Relaxed surfaces of MnTa3Se6 (P6322)

Miller indices refer to the conventional cell with roughly a = 6.0 Å, c = 13.1 Å. A slab's termination, or an adsorbate's site, needn't be the most stable one. Unless it was free, the lattice is the bulk crystal's, which may come from another functional.

A (0001) slab (4 Mn, 24 Se and 12 Ta atoms, net moment 17.8 μB), relaxed in r2SCAN+rVV10:
40
Lattice="6.0149 0 0 0.0005 10.4184 0 0 0 27.9736" pbc="T T F"
Mn 2.961 8.683 7.794
Se 5.003 1.753 9.043
Se 5.016 5.198 9.043
Se 5.081 8.678 9.019
Se 1.967 0.084 9.073
Se 2.006 3.468 9.08
Se 1.962 6.866 9.073
Ta 5.952 0.018 10.713
Ta 3.06 1.771 10.736
Ta 5.988 3.471 10.713
Ta 3.064 5.176 10.719
Ta 5.953 6.929 10.732
Ta 3.027 8.682 10.719
Se 2.031 6.934 12.338
Se 1.968 10.393 12.338
Se 5.067 1.741 12.41
Se 1.976 3.513 12.379
Se 5 5.164 12.409
Se 4.984 8.721 12.383
Mn 2.972 1.735 13.975
Mn 0.036 6.944 13.998
Se 0.976 1.725 15.635
Se 4.039 3.511 15.59
Se 1.04 5.184 15.635
Se 3.956 6.95 15.563
Se 1.032 8.722 15.595
Se 4.023 10.373 15.564
Ta 3.07 1.72 17.241
Ta 5.963 6.98 17.237
Ta 5.996 3.473 17.254
Ta 3.071 5.227 17.26
Ta 3.035 8.68 17.26
Ta 5.959 10.385 17.254
Se 1.046 1.656 18.9
Se 1.041 5.293 18.9
Se 4.019 6.962 18.93
Se 1.002 8.677 18.893
Se 4.007 10.407 18.93
Se 3.942 3.469 18.953
Mn 0.047 3.473 20.179

A (0001) slab (2 Mn, 12 Se and 6 Ta atoms, net moment 8.8 μB), relaxed in r2SCAN+rVV10 with the first 10 atoms held:
20
Lattice="6.0151 0 0 -3.0076 5.209 0 0 0 26.3603" pbc="T T F"
Ta -0.001 0 10.718
Ta 3.008 1.736 10.735
Ta 0 3.473 10.702
Se -0.956 1.741 12.373
Se 1.978 3.511 12.373
Se -1.023 5.166 12.373
Mn 3.008 1.736 13.987
Se 0.956 1.741 15.6
Se -1.978 3.511 15.6
Se 1.023 5.166 15.6
Mn -0.001 3.475 7.66
Se 1.979 0.054 9.048
Se 4.979 1.688 9.048
Se 2.064 3.468 9.048
Ta 0.001 0 17.271
Ta 3.007 1.737 17.254
Ta 0 3.472 17.275
Se 4.007 0.007 18.914
Se 1.01 1.735 18.915
Se 4.005 3.467 18.916
